Relaxed structures from a DFT study of the etch step (*O)SiF3 + CH3F(g) → *OCH3 + SiF4(g) (CH3F breaking the last Si-O back bond; once the site has reacted with 1 HF) on amorphous SiO2 with 4.1 F per nm²

They can include metastable forms, forms that only their symmetry keeps from distorting, and reference structures, such as a clean host or a free molecule. Many lattices were held, and may come from another functional. Learned potentials proposed many of the starting structures, and made any amorphous part.

A slab (1 C, 8 F, 10 H, 54 O and 29 Si atoms), relaxed in r2SCAN+rVV10 with the first 34 atoms held:
102
Lattice="12.0481 0 0 -0.1842 12.0409 0 0 0 27.5" pbc="T T F"
H 6.495 8.504 6
H 1.397 2.37 6.221
H 5.891 4.253 6.189
H 11.44 11.547 6.235
O 0.269 11.591 6.618
O 0.771 2.226 6.933
O 8.161 3.645 7.092
H 10.633 4.226 7.212
Si 6.606 3.958 7.436
Si 6.571 8.685 7.449
Si 0.771 0.764 7.654
O 7.192 10.182 7.743
H 2.94 4.14 7.884
Si 9.444 3.98 8.027
O 5.941 2.668 8.148
O 7.549 7.546 8.092
O 5.076 8.57 8.086
O 2.237 0.405 8.21
O 6.488 5.182 8.481
O 9.145 0.083 8.704
O 11.695 0.874 8.784
O 9.067 5.368 8.81
O 3.884 10.753 8.875
O 9.703 2.679 8.951
Si 7.654 6.183 8.968
Si 7.948 10.878 9
Si 3.326 0.06 9.347
Si 10.2 1.178 9.301
Si 4.285 9.267 9.312
O 8.806 9.659 9.647
O 2.968 8.441 9.835
O 6.863 11.426 10.101
O 5.329 9.28 10.562
O 2.308 11.819 10.685
Si 3.014 4.296 9.333
O 2.985 5.889 9.486
O 4.47 1.166 9.665
Si 5.361 2.518 9.662
O 4.39 3.755 9.991
O 1.817 3.568 10.155
O 7.269 6.439 10.505
Si 2.834 7.029 10.591
O 6.542 2.618 10.788
O 10.355 1.108 10.905
Si 9.181 9.449 11.221
O 1.385 6.798 11.304
O 10.661 9.978 11.54
O 11.739 3.301 11.552
O 4.116 7.041 11.597
O 9.004 7.914 11.643
Si 1.312 3.31 11.674
Si 7.12 11.493 11.709
O 9.058 3.212 11.766
Si 10.471 2.377 11.908
Si 4.991 8.386 11.924
O 7.99 0.871 12.044
Si 7.625 2.441 11.974
Si 7.666 7.042 11.95
Si 1.998 0.27 12.14
O 8.146 10.331 12.093
O 1.934 1.905 12.229
O 0.327 11.761 12.37
O 6.421 7.928 12.52
O 1.714 4.575 12.639
O 5.875 11.394 12.747
Si 1.18 6.116 12.771
Si 11.404 10.571 12.845
H 8.649 5.258 12.858
O 4.044 9.267 12.891
O 7.958 5.902 13.049
O 2.763 11.613 13.255
O 10.72 1.863 13.409
O 0.195 9.323 13.443
O 7.154 2.827 13.478
O 11.732 6.087 13.451
O 1.961 7.186 13.726
O 10.368 11.277 13.893
Si 3.389 10.288 13.963
F 9.053 8.722 14.248
Si 1.18 8.462 14.405
Si 5.912 11.421 14.39
Si 10.287 0.728 14.468
Si 7.403 1.942 14.822
O 8.764 1.071 14.871
O 2.312 9.5 14.888
F 7.135 10.569 14.894
O 6.202 0.88 14.957
Si 11.454 6.399 15.043
O 4.559 10.782 14.951
O 9.891 6.582 15.354
O 0.214 7.742 15.499
Si 8.94 7.866 15.567
F 7.449 7.445 15.748
F 11.175 0.901 15.752
F 11.966 5.159 15.862
F 7.374 2.927 16.04
F 9.409 8.805 16.723
H 7.498 5.21 17.156
H 9.185 4.62 17.286
C 8.389 5.179 17.782
F 8.834 6.491 17.981
H 8.166 4.744 18.757

A slab (1 C, 8 F, 10 H, 54 O and 29 Si atoms), relaxed in r2SCAN+rVV10 with the first 34 atoms held:
102
Lattice="12.0481 0 0 -0.1842 12.0409 0 0 0 27.5" pbc="T T F"
H 6.495 8.504 6
H 1.397 2.37 6.221
H 5.891 4.253 6.189
H 11.44 11.547 6.235
O 0.269 11.591 6.618
O 0.771 2.226 6.933
O 8.161 3.645 7.092
H 10.633 4.226 7.212
Si 6.606 3.958 7.436
Si 6.571 8.685 7.449
Si 0.771 0.764 7.654
O 7.192 10.182 7.743
H 2.94 4.14 7.884
Si 9.444 3.98 8.027
O 5.941 2.668 8.148
O 7.549 7.546 8.092
O 5.076 8.57 8.086
O 2.237 0.405 8.21
O 6.488 5.182 8.481
O 9.145 0.083 8.704
O 11.695 0.874 8.784
O 9.067 5.368 8.81
O 3.884 10.753 8.875
O 9.703 2.679 8.951
Si 7.654 6.183 8.968
Si 7.948 10.878 9
Si 3.326 0.06 9.347
Si 10.2 1.178 9.301
Si 4.285 9.267 9.312
O 8.806 9.659 9.647
O 2.968 8.441 9.835
O 6.863 11.426 10.101
O 5.329 9.28 10.562
O 2.308 11.819 10.685
Si 3.013 4.296 9.33
O 2.993 5.89 9.474
O 4.471 1.165 9.663
Si 5.359 2.518 9.662
O 4.386 3.753 9.99
O 1.811 3.571 10.146
O 7.289 6.492 10.495
Si 2.835 7.026 10.582
O 6.539 2.622 10.789
O 10.345 1.11 10.906
Si 9.171 9.46 11.227
O 1.384 6.795 11.283
O 10.654 10.001 11.508
O 11.74 3.292 11.553
O 4.115 7.034 11.59
Si 1.315 3.313 11.669
O 8.996 7.947 11.742
Si 7.109 11.501 11.706
O 9.053 3.217 11.767
Si 10.466 2.379 11.91
Si 4.981 8.384 11.922
Si 7.619 2.447 11.979
Si 7.656 7.047 11.968
Si 1.996 0.279 12.136
O 7.979 0.876 12.052
O 8.136 10.343 12.1
O 1.95 1.913 12.223
O 0.311 11.798 12.35
O 6.404 7.926 12.536
O 1.719 4.58 12.626
O 5.844 11.403 12.721
H 8.611 5.209 12.768
Si 1.167 6.117 12.75
Si 11.399 10.596 12.811
O 4.021 9.263 12.88
O 7.919 5.841 12.997
O 2.742 11.606 13.257
O 10.699 1.869 13.415
O 11.711 6.085 13.394
O 0.201 9.353 13.392
O 7.149 2.829 13.485
O 1.93 7.192 13.714
O 10.339 11.278 13.849
Si 3.363 10.274 13.96
Si 1.136 8.468 14.381
Si 5.886 11.416 14.362
Si 10.265 0.717 14.458
Si 7.384 1.933 14.825
F 7.136 10.568 14.818
O 6.182 0.868 14.94
O 8.748 1.067 14.878
O 2.281 9.491 14.883
O 4.548 10.761 14.938
Si 11.443 6.37 15.002
H 9.488 4.37 15.111
O 9.883 6.416 15.356
O 0.12 7.765 15.436
H 8.102 5.413 15.499
F 11.162 0.86 15.74
C 9.152 5.226 15.708
F 0.081 5.172 15.775
F 7.377 7.894 15.777
F 9.53 9.315 15.888
F 7.337 2.911 16.049
Si 8.371 8.663 16.707
H 9.299 5.003 16.766
F 7.597 9.79 17.469
F 8.949 7.687 17.784

A slab (1 C, 8 F, 10 H, 54 O and 29 Si atoms), relaxed in r2SCAN+rVV10 with the first 34 atoms held:
102
Lattice="12.0481 0 0 -0.1842 12.0409 0 0 0 27.5" pbc="T T F"
H 6.495 8.504 6
H 1.397 2.37 6.221
H 5.891 4.253 6.189
H 11.44 11.547 6.235
O 0.269 11.591 6.618
O 0.771 2.226 6.933
O 8.161 3.645 7.092
H 10.633 4.226 7.212
Si 6.606 3.958 7.436
Si 6.571 8.685 7.449
Si 0.771 0.764 7.654
O 7.192 10.182 7.743
H 2.94 4.14 7.884
Si 9.444 3.98 8.027
O 5.941 2.668 8.148
O 7.549 7.546 8.092
O 5.076 8.57 8.086
O 2.237 0.405 8.21
O 6.488 5.182 8.481
O 9.145 0.083 8.704
O 11.695 0.874 8.784
O 9.067 5.368 8.81
O 3.884 10.753 8.875
O 9.703 2.679 8.951
Si 7.654 6.183 8.968
Si 7.948 10.878 9
Si 3.326 0.06 9.347
Si 10.2 1.178 9.301
Si 4.285 9.267 9.312
O 8.806 9.659 9.647
O 2.968 8.441 9.835
O 6.863 11.426 10.101
O 5.329 9.28 10.562
O 2.308 11.819 10.685
Si 3.015 4.296 9.331
O 2.993 5.889 9.477
O 4.47 1.166 9.662
Si 5.36 2.517 9.661
O 4.389 3.753 9.991
O 1.815 3.567 10.147
O 7.278 6.447 10.505
Si 2.837 7.027 10.584
O 6.545 2.621 10.782
O 10.357 1.106 10.904
Si 9.178 9.453 11.222
O 1.386 6.79 11.289
O 10.659 9.983 11.536
O 11.742 3.298 11.553
O 4.116 7.04 11.593
Si 1.315 3.308 11.668
O 9.007 7.92 11.66
Si 7.118 11.496 11.71
O 9.063 3.213 11.758
Si 10.473 2.376 11.906
Si 4.99 8.386 11.923
O 7.988 0.875 12.042
Si 7.628 2.446 11.967
Si 7.668 7.045 11.957
Si 1.996 0.269 12.139
O 8.143 10.334 12.096
O 1.936 1.903 12.223
O 0.324 11.761 12.373
O 6.417 7.927 12.521
O 1.73 4.573 12.628
O 5.87 11.401 12.746
Si 1.189 6.111 12.757
Si 11.398 10.573 12.844
H 8.629 5.242 12.852
O 4.043 9.269 12.89
O 7.948 5.896 13.048
O 2.759 11.61 13.252
O 10.714 1.855 13.406
O 11.742 6.07 13.433
O 0.18 9.32 13.446
O 7.157 2.842 13.468
O 1.961 7.191 13.708
O 10.351 11.269 13.889
Si 3.384 10.287 13.962
F 8.771 8.578 14.319
Si 1.173 8.457 14.399
Si 5.898 11.442 14.389
Si 10.271 0.722 14.464
Si 7.394 1.957 14.813
O 6.181 0.908 14.94
O 8.749 1.077 14.864
O 2.303 9.497 14.881
F 7.125 10.607 14.907
O 4.549 10.793 14.949
Si 11.47 6.368 15.028
O 9.903 6.512 15.32
O 0.211 7.721 15.487
Si 8.879 7.713 15.629
F 11.156 0.891 15.752
F -0.043 5.131 15.839
F 7.372 2.945 16.029
F 7.463 7.16 15.981
F 9.39 8.684 16.743
H 9.603 4.381 17.431
H 7.897 4.928 17.387
C 8.828 4.947 17.952
F 9.25 6.277 18.06
H 8.677 4.555 18.958

A slab (1 C, 8 F, 10 H, 54 O and 29 Si atoms), relaxed in r2SCAN+rVV10 with the first 34 atoms held:
102
Lattice="12.0481 0 0 -0.1842 12.0409 0 0 0 27.5" pbc="T T F"
H 6.495 8.504 6
H 1.397 2.37 6.221
H 5.891 4.253 6.189
H 11.44 11.547 6.235
O 0.269 11.591 6.618
O 0.771 2.226 6.933
O 8.161 3.645 7.092
H 10.633 4.226 7.212
Si 6.606 3.958 7.436
Si 6.571 8.685 7.449
Si 0.771 0.764 7.654
O 7.192 10.182 7.743
H 2.94 4.14 7.884
Si 9.444 3.98 8.027
O 5.941 2.668 8.148
O 7.549 7.546 8.092
O 5.076 8.57 8.086
O 2.237 0.405 8.21
O 6.488 5.182 8.481
O 9.145 0.083 8.704
O 11.695 0.874 8.784
O 9.067 5.368 8.81
O 3.884 10.753 8.875
O 9.703 2.679 8.951
Si 7.654 6.183 8.968
Si 7.948 10.878 9
Si 3.326 0.06 9.347
Si 10.2 1.178 9.301
Si 4.285 9.267 9.312
O 8.806 9.659 9.647
O 2.968 8.441 9.835
O 6.863 11.426 10.101
O 5.329 9.28 10.562
O 2.308 11.819 10.685
Si 3.015 4.295 9.331
O 2.992 5.889 9.479
O 4.47 1.166 9.662
Si 5.36 2.517 9.66
O 4.389 3.753 9.991
O 1.815 3.566 10.146
O 7.281 6.448 10.506
Si 2.837 7.027 10.585
O 6.547 2.62 10.777
O 10.357 1.108 10.904
Si 9.178 9.453 11.223
O 1.385 6.794 11.29
O 10.658 9.988 11.536
O 11.742 3.3 11.552
O 4.115 7.04 11.594
Si 1.315 3.309 11.668
O 9.008 7.922 11.664
Si 7.118 11.497 11.71
O 9.062 3.215 11.76
Si 10.473 2.378 11.907
Si 4.991 8.385 11.923
O 7.991 0.875 12.038
Si 7.628 2.445 11.963
Si 7.67 7.044 11.958
Si 1.996 0.27 12.139
O 8.141 10.333 12.097
O 1.936 1.905 12.223
O 0.325 11.763 12.374
O 6.417 7.925 12.522
O 1.73 4.574 12.626
O 5.871 11.406 12.747
H 8.62 5.227 12.837
Si 1.188 6.112 12.758
Si 11.398 10.576 12.845
O 4.046 9.269 12.891
O 7.955 5.892 13.047
O 2.762 11.611 13.25
O 10.716 1.858 13.407
O 11.743 6.07 13.437
O 0.179 9.323 13.445
O 7.149 2.84 13.461
O 1.96 7.193 13.707
O 10.351 11.272 13.89
Si 3.385 10.287 13.961
Si 1.172 8.459 14.398
F 8.761 8.534 14.354
Si 5.899 11.444 14.39
Si 10.268 0.726 14.464
Si 7.39 1.96 14.809
O 6.179 0.908 14.944
O 8.746 1.082 14.858
O 2.304 9.499 14.879
F 7.127 10.609 14.904
O 4.551 10.793 14.95
Si 11.485 6.36 15.036
O 9.92 6.476 15.35
O 0.21 7.726 15.487
Si 8.873 7.656 15.657
F 11.149 0.898 15.755
F 0.007 5.133 15.837
F 7.368 2.955 16.02
F 7.466 7.072 15.994
F 9.357 8.624 16.785
H 7.97 4.788 17.423
H 9.688 4.292 17.551
C 8.877 4.852 18.021
F 9.259 6.196 18.099
H 8.701 4.49 19.035

A slab (1 C, 4 F, 10 H, 54 O and 28 Si atoms), relaxed in r2SCAN+rVV10 with the first 34 atoms held:
97
Lattice="12.0481 0 0 -0.1842 12.0409 0 0 0 27.5" pbc="T T F"
H 6.495 8.504 6
H 1.397 2.37 6.221
H 5.891 4.253 6.189
H 11.44 11.547 6.235
O 0.269 11.591 6.618
O 0.771 2.226 6.933
O 8.161 3.645 7.092
H 10.633 4.226 7.212
Si 6.606 3.958 7.436
Si 6.571 8.685 7.449
Si 0.771 0.764 7.654
O 7.192 10.182 7.743
H 2.94 4.14 7.884
Si 9.444 3.98 8.027
O 5.941 2.668 8.148
O 7.549 7.546 8.092
O 5.076 8.57 8.086
O 2.237 0.405 8.21
O 6.488 5.182 8.481
O 9.145 0.083 8.704
O 11.695 0.874 8.784
O 9.067 5.368 8.81
O 3.884 10.753 8.875
O 9.703 2.679 8.951
Si 7.654 6.183 8.968
Si 7.948 10.878 9
Si 3.326 0.06 9.347
Si 10.2 1.178 9.301
Si 4.285 9.267 9.312
O 8.806 9.659 9.647
O 2.968 8.441 9.835
O 6.863 11.426 10.101
O 5.329 9.28 10.562
O 2.308 11.819 10.685
Si 3.019 4.298 9.329
O 3.006 5.892 9.47
O 4.47 1.165 9.663
Si 5.363 2.517 9.664
O 4.389 3.752 9.99
O 1.816 3.583 10.151
O 7.282 6.482 10.502
Si 2.847 7.025 10.58
O 6.538 2.626 10.791
O 10.353 1.086 10.902
Si 9.173 9.465 11.223
O 1.398 6.798 11.281
O 11.742 3.272 11.539
O 10.658 10.002 11.502
O 4.123 7.038 11.593
O 9.063 3.188 11.737
Si 1.309 3.311 11.667
O 8.998 7.956 11.749
Si 7.111 11.506 11.709
Si 10.464 2.365 11.899
Si 4.984 8.392 11.922
Si 7.629 2.461 11.976
Si 7.662 7.041 11.965
Si 1.999 0.285 12.133
O 7.969 0.88 12.051
O 8.149 10.353 12.104
O 1.96 1.918 12.223
O 0.313 11.807 12.346
O 6.414 7.953 12.524
O 1.69 4.579 12.638
Si 1.156 6.119 12.74
O 5.857 11.386 12.738
Si 11.412 10.597 12.797
O 4.017 9.263 12.885
O 7.952 5.824 12.961
O 11.678 6.129 13.324
O 2.735 11.605 13.259
O 10.716 1.842 13.401
O 0.223 9.349 13.361
O 7.154 2.822 13.485
H 8.537 6.006 13.719
O 1.919 7.172 13.729
O 10.361 11.248 13.871
Si 3.36 10.278 13.961
H 9.075 8.801 14.347
Si 1.139 8.464 14.368
Si 5.891 11.415 14.379
Si 10.278 0.707 14.45
Si 7.405 1.931 14.819
Si 11.222 6.531 14.847
O 8.757 1.039 14.864
O 9.646 6.863 14.883
O 2.279 9.484 14.884
F 7.109 10.54 14.874
O 4.536 10.775 14.944
O 6.2 0.867 14.955
C 9.036 8.129 15.207
O 0.073 7.783 15.4
H 7.995 7.933 15.461
F 11.173 0.85 15.735
F 11.473 5.274 15.759
F 7.388 2.909 16.043
H 9.542 8.592 16.055

A slab (1 C, 4 F, 10 H, 54 O and 28 Si atoms), relaxed in r2SCAN+rVV10 with the first 34 atoms held:
97
Lattice="12.0481 0 0 -0.1842 12.0409 0 0 0 27.5" pbc="T T F"
H 6.495 8.504 6
H 1.397 2.37 6.221
H 5.891 4.253 6.189
H 11.44 11.547 6.235
O 0.269 11.591 6.618
O 0.771 2.226 6.933
O 8.161 3.645 7.092
H 10.633 4.226 7.212
Si 6.606 3.958 7.436
Si 6.571 8.685 7.449
Si 0.771 0.764 7.654
O 7.192 10.182 7.743
H 2.94 4.14 7.884
Si 9.444 3.98 8.027
O 5.941 2.668 8.148
O 7.549 7.546 8.092
O 5.076 8.57 8.086
O 2.237 0.405 8.21
O 6.488 5.182 8.481
O 9.145 0.083 8.704
O 11.695 0.874 8.784
O 9.067 5.368 8.81
O 3.884 10.753 8.875
O 9.703 2.679 8.951
Si 7.654 6.183 8.968
Si 7.948 10.878 9
Si 3.326 0.06 9.347
Si 10.2 1.178 9.301
Si 4.285 9.267 9.312
O 8.806 9.659 9.647
O 2.968 8.441 9.835
O 6.863 11.426 10.101
O 5.329 9.28 10.562
O 2.308 11.819 10.685
Si 3.019 4.298 9.329
O 3.007 5.892 9.471
O 4.471 1.165 9.664
Si 5.363 2.517 9.664
O 4.389 3.752 9.99
O 1.816 3.583 10.15
O 7.28 6.484 10.501
Si 2.848 7.025 10.58
O 6.539 2.626 10.791
O 10.354 1.087 10.902
Si 9.171 9.466 11.225
O 1.4 6.796 11.284
O 11.745 3.272 11.543
O 10.657 10.005 11.5
O 4.123 7.038 11.593
O 9.065 3.188 11.738
Si 1.312 3.31 11.667
Si 7.11 11.507 11.709
O 8.998 7.957 11.75
Si 10.465 2.364 11.9
Si 4.986 8.392 11.922
Si 7.63 2.461 11.975
Si 7.664 7.041 11.964
Si 1.999 0.285 12.133
O 7.971 0.88 12.05
O 8.146 10.353 12.105
O 1.963 1.917 12.222
O 0.313 11.809 12.346
O 6.415 7.951 12.525
O 1.7 4.575 12.638
Si 1.163 6.114 12.742
O 5.856 11.39 12.739
Si 11.412 10.597 12.795
O 4.02 9.263 12.886
O 7.953 5.821 12.958
O 11.687 6.113 13.333
O 2.735 11.605 13.258
O 10.716 1.84 13.402
O 0.227 9.349 13.354
O 7.154 2.823 13.484
H 8.552 6.001 13.705
O 1.923 7.171 13.73
O 10.364 11.246 13.873
Si 3.362 10.279 13.96
Si 1.142 8.466 14.364
Si 5.891 11.419 14.379
Si 10.278 0.705 14.451
Si 7.406 1.933 14.818
H 8.086 8.181 14.815
O 8.756 1.037 14.862
Si 11.233 6.528 14.851
O 9.657 6.858 14.85
O 2.281 9.485 14.883
F 7.108 10.544 14.874
O 4.537 10.777 14.944
O 6.2 0.87 14.957
H 9.648 8.916 15.239
O 0.074 7.789 15.396
C 9.014 8.038 15.369
F 11.169 0.847 15.739
F 11.494 5.288 15.784
F 7.392 2.912 16.041
H 8.788 7.895 16.427

A slab (1 C, 4 F, 10 H, 54 O and 28 Si atoms), relaxed in r2SCAN+rVV10 with the first 34 atoms held:
97
Lattice="12.0481 0 0 -0.1842 12.0409 0 0 0 27.5" pbc="T T F"
H 6.495 8.504 6
H 1.397 2.37 6.221
H 5.891 4.253 6.189
H 11.44 11.547 6.235
O 0.269 11.591 6.618
O 0.771 2.226 6.933
O 8.161 3.645 7.092
H 10.633 4.226 7.212
Si 6.606 3.958 7.436
Si 6.571 8.685 7.449
Si 0.771 0.764 7.654
O 7.192 10.182 7.743
H 2.94 4.14 7.884
Si 9.444 3.98 8.027
O 5.941 2.668 8.148
O 7.549 7.546 8.092
O 5.076 8.57 8.086
O 2.237 0.405 8.21
O 6.488 5.182 8.481
O 9.145 0.083 8.704
O 11.695 0.874 8.784
O 9.067 5.368 8.81
O 3.884 10.753 8.875
O 9.703 2.679 8.951
Si 7.654 6.183 8.968
Si 7.948 10.878 9
Si 3.326 0.06 9.347
Si 10.2 1.178 9.301
Si 4.285 9.267 9.312
O 8.806 9.659 9.647
O 2.968 8.441 9.835
O 6.863 11.426 10.101
O 5.329 9.28 10.562
O 2.308 11.819 10.685
Si 3.019 4.298 9.329
O 3.007 5.893 9.469
O 4.471 1.165 9.663
Si 5.363 2.518 9.664
O 4.388 3.752 9.99
O 1.815 3.583 10.15
O 7.284 6.484 10.502
Si 2.848 7.024 10.579
O 6.539 2.626 10.79
O 10.354 1.087 10.902
Si 9.173 9.465 11.223
O 1.399 6.795 11.281
O 11.743 3.272 11.542
O 10.659 10.002 11.5
O 4.124 7.037 11.591
O 9.064 3.188 11.739
Si 1.311 3.31 11.667
Si 7.111 11.505 11.709
O 9 7.956 11.751
Si 10.465 2.364 11.901
Si 4.985 8.391 11.922
O 7.97 0.879 12.049
Si 7.629 2.46 11.975
Si 7.664 7.041 11.967
Si 2 0.284 12.134
O 8.149 10.353 12.104
O 1.961 1.917 12.221
O 0.314 11.806 12.347
O 6.414 7.951 12.524
O 1.698 4.576 12.637
Si 1.161 6.115 12.74
O 5.857 11.385 12.739
Si 11.412 10.596 12.796
O 4.016 9.262 12.883
O 7.955 5.824 12.963
O 11.685 6.119 13.327
O 2.737 11.605 13.258
O 10.717 1.84 13.402
O 0.222 9.346 13.358
O 7.151 2.821 13.483
H 8.558 5.993 13.709
O 1.922 7.171 13.729
O 10.36 11.246 13.869
Si 3.361 10.277 13.96
Si 10.277 0.704 14.45
Si 1.139 8.464 14.367
H 9.114 8.784 14.408
Si 5.892 11.413 14.38
Si 7.404 1.93 14.818
O 8.756 1.038 14.861
Si 11.236 6.516 14.853
O 9.655 6.823 14.891
O 2.278 9.484 14.883
F 7.109 10.538 14.874
O 4.538 10.771 14.944
O 6.2 0.864 14.956
C 9.026 8.074 15.232
O 0.072 7.781 15.397
H 7.972 7.867 15.414
F 11.169 0.843 15.737
F 11.512 5.267 15.769
F 7.388 2.91 16.04
H 9.479 8.497 16.13

A slab (1 C, 4 F, 10 H, 54 O and 28 Si atoms), relaxed in r2SCAN+rVV10 with the first 34 atoms held:
97
Lattice="12.0481 0 0 -0.1842 12.0409 0 0 0 27.5" pbc="T T F"
H 6.495 8.504 6
H 1.397 2.37 6.221
H 5.891 4.253 6.189
H 11.44 11.547 6.236
O 0.269 11.59 6.618
O 0.771 2.226 6.933
O 8.161 3.645 7.092
H 10.634 4.226 7.212
Si 6.606 3.958 7.436
Si 6.571 8.685 7.449
Si 0.771 0.764 7.654
O 7.192 10.182 7.744
H 2.94 4.14 7.884
Si 9.444 3.98 8.027
O 5.941 2.668 8.148
O 7.549 7.546 8.092
O 5.076 8.57 8.086
O 2.237 0.405 8.21
O 6.488 5.182 8.481
O 9.145 0.083 8.704
O 11.695 0.874 8.784
O 9.067 5.368 8.81
O 3.884 10.753 8.875
O 9.703 2.679 8.951
Si 7.654 6.183 8.968
Si 7.948 10.878 9
Si 3.326 0.06 9.346
Si 10.2 1.178 9.301
Si 4.285 9.267 9.312
O 8.806 9.659 9.647
O 2.968 8.441 9.835
O 6.863 11.426 10.101
O 5.329 9.28 10.562
O 2.308 11.819 10.685
Si 3.019 4.297 9.329
O 3.004 5.892 9.473
O 4.471 1.165 9.664
Si 5.364 2.518 9.665
O 4.388 3.752 9.991
O 1.815 3.58 10.149
O 7.278 6.485 10.5
Si 2.848 7.025 10.582
O 6.539 2.628 10.792
O 10.357 1.089 10.902
Si 9.172 9.465 11.225
O 1.4 6.796 11.288
O 11.746 3.275 11.548
O 10.659 10.002 11.5
O 4.123 7.038 11.595
O 9.067 3.189 11.74
Si 1.314 3.309 11.668
O 8.997 7.956 11.747
Si 7.112 11.507 11.708
Si 10.467 2.365 11.902
Si 4.986 8.392 11.922
O 7.973 0.881 12.047
Si 7.631 2.461 11.976
Si 7.663 7.042 11.963
Si 1.999 0.284 12.133
O 8.148 10.354 12.104
O 1.963 1.916 12.223
O 0.313 11.806 12.346
O 6.415 7.952 12.526
O 1.709 4.574 12.637
Si 1.169 6.111 12.746
O 5.858 11.391 12.739
Si 11.414 10.593 12.794
O 4.02 9.264 12.886
O 7.951 5.822 12.956
O 11.696 6.097 13.344
O 2.735 11.605 13.259
O 10.719 1.837 13.402
O 0.233 9.346 13.351
O 7.156 2.819 13.485
H 8.566 6.007 13.689
O 1.926 7.17 13.734
O 10.368 11.24 13.875
Si 3.363 10.28 13.961
Si 1.146 8.467 14.365
Si 5.893 11.416 14.38
Si 10.281 0.7 14.45
Si 7.41 1.928 14.819
O 9.666 6.863 14.811
O 8.76 1.032 14.862
Si 11.241 6.528 14.855
O 2.283 9.486 14.885
F 7.108 10.537 14.874
O 4.538 10.778 14.945
O 6.204 0.866 14.961
H 8.014 8.048 15.085
O 0.078 7.792 15.399
C 8.979 7.882 15.563
H 9.55 8.812 15.551
F 11.172 0.846 15.739
F 11.493 5.307 15.817
F 7.399 2.908 16.042
H 8.827 7.547 16.59

A slab (1 C, 4 F, 10 H, 54 O and 28 Si atoms), relaxed in r2SCAN+rVV10 with the first 34 atoms held:
97
Lattice="12.0481 0 0 -0.1842 12.0409 0 0 0 27.5" pbc="T T F"
H 6.495 8.504 6
H 1.397 2.37 6.221
H 5.891 4.253 6.189
H 11.44 11.547 6.235
O 0.269 11.591 6.618
O 0.771 2.226 6.933
O 8.161 3.645 7.092
H 10.633 4.226 7.212
Si 6.606 3.958 7.436
Si 6.571 8.685 7.449
Si 0.771 0.764 7.654
O 7.192 10.182 7.743
H 2.94 4.14 7.884
Si 9.444 3.98 8.027
O 5.941 2.668 8.148
O 7.549 7.546 8.092
O 5.076 8.57 8.086
O 2.237 0.405 8.21
O 6.488 5.182 8.481
O 9.145 0.083 8.704
O 11.695 0.874 8.784
O 9.067 5.368 8.81
O 3.884 10.753 8.875
O 9.703 2.679 8.951
Si 7.654 6.183 8.968
Si 7.948 10.878 9
Si 3.326 0.06 9.347
Si 10.2 1.178 9.301
Si 4.285 9.267 9.312
O 8.806 9.659 9.647
O 2.968 8.441 9.835
O 6.863 11.426 10.101
O 5.329 9.28 10.562
O 2.308 11.819 10.685
Si 3.012 4.296 9.33
O 2.993 5.89 9.473
O 4.471 1.165 9.662
Si 5.36 2.518 9.663
O 4.385 3.752 9.991
O 1.809 3.571 10.144
O 7.287 6.494 10.494
Si 2.836 7.026 10.582
O 6.539 2.626 10.791
O 10.345 1.107 10.905
Si 9.173 9.46 11.226
O 1.387 6.795 11.286
O 10.656 10.001 11.507
O 11.74 3.289 11.556
O 4.117 7.035 11.589
Si 1.314 3.312 11.668
O 8.997 7.947 11.74
Si 7.109 11.498 11.708
O 9.055 3.213 11.772
Si 10.467 2.374 11.911
Si 4.98 8.386 11.922
O 7.978 0.875 12.048
Si 7.619 2.446 11.98
Si 7.656 7.049 11.966
Si 1.995 0.279 12.135
O 8.142 10.343 12.101
O 1.951 1.914 12.221
O 0.309 11.801 12.347
O 6.404 7.926 12.535
O 1.723 4.578 12.625
O 5.854 11.391 12.733
H 8.623 5.224 12.781
Si 1.171 6.114 12.752
Si 11.407 10.591 12.807
O 4.019 9.264 12.88
O 7.916 5.843 12.995
O 2.738 11.605 13.257
O 10.704 1.853 13.412
O 11.716 6.081 13.395
O 0.221 9.349 13.372
O 7.153 2.823 13.489
O 1.938 7.186 13.718
O 10.355 11.258 13.868
Si 3.361 10.276 13.96
Si 1.142 8.465 14.375
Si 5.894 11.403 14.376
Si 10.272 0.705 14.459
Si 7.391 1.921 14.826
O 6.188 0.861 14.946
O 8.753 1.051 14.872
O 2.282 9.489 14.883
F 7.123 10.547 14.86
O 4.541 10.766 14.941
Si 11.444 6.369 15.003
H 9.449 4.374 15.104
O 9.89 6.408 15.357
O 0.113 7.775 15.424
H 8.092 5.443 15.516
F 11.166 0.86 15.742
C 9.141 5.237 15.709
F 0.102 5.185 15.781
F 7.355 2.896 16.053
H 9.295 4.997 16.763
